Relaxed structures from a DFT study of the aqueous cleavage of the Si-Si bond of Si(GeH3)2(OH)-SiH3 (a cluster model of SiGe) by water; 3 further explicit waters

They can include metastable forms and fragments. Learned potentials proposed many of the starting structures.

The reactants' complex (2 Ge, 18 H, 5 O and 2 Si atoms, singlet), relaxed in B3LYP-D4 in a continuum of water:
27
pbc="F F F"
O -0.445 1.283 0.315
Si 1.094 0.642 0.47
Ge 2.583 1.733 -1.061
Ge 1.134 -1.714 0
Si 1.739 1.002 2.697
O -2.12 -1.28 -2.398
O -1.35 1.313 -2.171
O -2.72 -2.059 0.158
O -2.52 0.186 1.715
H -0.808 1.329 -0.62
H 2.074 1.568 -2.511
H 3.998 1.123 -0.98
H 2.692 3.245 -0.767
H 0.676 -2.016 -1.443
H 2.576 -2.248 0.158
H 0.23 -2.515 0.964
H 0.782 0.351 3.632
H 3.089 0.421 2.921
H 1.788 2.455 3.014
H -2.335 -1.568 -1.473
H -1.327 -1.788 -2.63
H -1.623 0.367 -2.311
H -0.593 1.449 -2.762
H -1.992 -2.637 0.435
H -2.654 -1.273 0.758
H -2.213 -0.001 2.615
H -1.757 0.631 1.272

The products' complex (2 Ge, 18 H, 5 O and 2 Si atoms, singlet), relaxed in B3LYP-D4 in a continuum of water:
27
pbc="F F F"
O -1.237 -0.33 0.88
Si 0.099 0.558 1.268
Ge 0.761 -0.125 3.46
Ge 1.818 0.231 -0.392
Si -0.056 -3.534 0.535
O -0.554 3.497 -0.933
O -0.234 2.173 1.386
O -1.924 -0.516 -1.705
O -0.543 1.556 -2.921
H -1.009 -3.455 1.667
H 1.996 0.673 3.934
H -0.369 0.109 4.489
H 1.13 -1.622 3.501
H 1.369 -0.708 -1.533
H 2.237 1.573 -1.037
H 3.09 -0.388 0.231
H -0.726 -3.129 -0.724
H 1.108 -2.656 0.79
H 0.417 -4.936 0.398
H -0.567 2.838 -1.666
H -1.417 3.936 -0.976
H -0.363 2.682 0.539
H -1.499 -0.404 -0.079
H -1.56 -1.355 -2.03
H 0.372 1.3 -3.123
H -1.426 0.183 -2.19
H -0.914 1.848 -3.769

An intermediate (2 Ge, 18 H, 5 O and 2 Si atoms, singlet), relaxed in B3LYP-D4 in a continuum of water:
27
pbc="F F F"
O -0.037 1.797 0.666
Si -0.962 0.396 0.31
Ge -2.025 1.726 -1.753
Ge -0.223 -1.235 -1.289
Si -3.151 0.163 1.123
O 3.014 -2.816 0.035
O 2.683 1.539 0.527
O 2.338 -0.802 1.554
O -0.124 -0.477 1.666
H -0.299 2.587 0.169
H -2.278 3.266 -1.537
H -3.424 1.259 -2.29
H -1.187 1.748 -3.083
H -1.34 -1.514 -2.323
H 0.992 -0.71 -2.095
H 0.201 -2.617 -0.716
H -3.285 -0.504 2.453
H -3.832 1.486 1.232
H -3.93 -0.648 0.145
H 1.272 -0.726 1.603
H 2.254 -3.009 -0.541
H 1.709 1.724 0.527
H 2.945 1.541 -0.407
H 2.618 0.074 1.113
H 2.598 -1.568 0.943
H -0.265 -0.08 2.542
H 3.738 -2.597 -0.573

An intermediate (2 Ge, 18 H, 5 O and 2 Si atoms, singlet), relaxed in B3LYP-D4 in a continuum of water:
27
pbc="F F F"
O -1.097 -1.141 1.318
Si 0.196 -0.087 1.521
Ge -0.544 1.852 2.722
Ge 1.86 -1.411 2.604
Si -0.61 2.746 -1.45
O -0.633 -3.072 -0.634
O 0.814 0.349 0.043
O -0.553 -0.215 -3.676
O 0.855 -1.385 -1.867
H -1.974 -0.767 1.136
H 0.461 3.012 2.57
H -1.923 2.329 2.221
H -0.673 1.522 4.225
H 2.207 -2.642 1.739
H 3.15 -0.594 2.819
H 1.369 -1.909 3.979
H -1.938 3.296 -0.957
H 0.06 4.061 -1.814
H -1.073 2.37 -2.862
H -0.86 -2.499 0.136
H -0.154 -3.829 -0.262
H 0.365 1.19 -0.433
H -0.726 0.697 -3.362
H -0.093 -0.105 -4.524
H 0.31 -0.944 -2.615
H 0.284 -2.137 -1.458
H 0.921 -0.687 -1.12
